Relaxed structures: InAs0.75P0.25/In0.75Al0.25P on InP(001)

Each layer is strained to the substrate's lattice, and an alloy is one quasirandom cell.

A superlattice of the two layers (Al5As18In43P30), relaxed in r2SCAN:
96
Lattice="8.3226 0 0 0 8.3226 0 0 0 35.5527" pbc="T T T"
In 0.01 8.304 0.778
In 4.151 8.316 0.804
In 4.189 4.167 0.855
In 8.293 4.179 0.869
As 6.246 8.307 2.344
As 2.087 4.175 2.398
P 6.234 4.179 2.362
As 2.077 8.305 2.378
In 6.243 2.118 3.846
In 2.079 2.074 3.931
In 6.205 6.206 3.899
In 2.125 6.244 3.981
As 4.191 2.082 5.454
As 8.293 2.084 5.457
P 4.194 6.236 5.462
As 8.298 6.237 5.46
In 4.208 4.198 6.987
In 8.278 4.161 7.029
In 4.213 8.282 6.979
In 8.273 8.322 7.02
As 2.091 4.165 8.524
P 6.234 4.165 8.529
As 2.091 8.317 8.519
P 6.232 8.316 8.524
In 6.238 2.076 9.995
In 6.244 6.244 10.003
In 2.083 2.081 10.089
In 2.078 6.239 10.096
As 4.192 2.085 11.61
As 8.292 2.076 11.623
As 4.192 6.235 11.61
As 8.292 6.245 11.621
In 4.215 4.159 13.185
In 8.266 4.166 13.194
In 4.176 8.321 13.162
In 8.309 8.315 13.206
As 2.085 4.168 14.689
P 6.235 4.166 14.722
As 2.106 8.309 14.744
As 6.218 8.311 14.774
In 2.103 2.102 16.269
In 6.22 2.141 16.253
In 2.144 6.212 16.305
In 6.183 6.173 16.284
As 8.32 2.088 17.796
As 8.319 6.235 17.779
As 4.164 2.199 17.866
P 4.168 6.121 17.853
In 4.166 8.276 19.238
Al 4.158 4.214 19.284
In 8.32 8.315 19.34
In 0.009 4.17 19.355
P 2.217 4.188 20.682
P 6.111 4.179 20.661
P 2.12 8.303 20.747
P 6.205 8.312 20.743
In 2.16 2.097 22.155
In 6.164 2.102 22.151
In 2.152 6.231 22.228
In 6.178 6.226 22.187
P 8.321 2.092 23.498
P 8.307 6.237 23.572
P 4.164 2.082 23.74
P 4.189 6.244 23.794
Al 4.179 0.024 25.013
In 8.296 0.031 24.99
Al 4.18 4.141 25.004
In 8.297 4.137 24.986
P 2.189 0.005 26.309
P 2.181 4.159 26.28
P 6.124 0.107 26.403
P 6.135 4.057 26.375
In 2.14 2.098 27.757
Al 6.184 2.098 27.755
In 2.144 6.227 27.753
In 6.182 6.229 27.752
P 8.219 2.08 29.022
P 0.001 6.247 29.116
P 4.268 2.181 29.201
P 4.164 6.145 29.299
In 8.303 0.028 30.543
In 8.3 4.138 30.532
In 4.177 0.027 30.606
Al 4.183 4.139 30.589
P 2.169 4.133 31.891
P 6.151 4.154 31.941
P 2.062 0.023 32.013
P 6.259 0.006 32.047
In 2.094 6.203 33.402
In 6.23 6.213 33.445
In 2.087 2.117 33.457
In 6.235 2.108 33.465
P 0.001 2.115 34.925
P 4.16 2.096 34.931
P 0.01 6.205 34.88
P 4.151 6.226 34.906
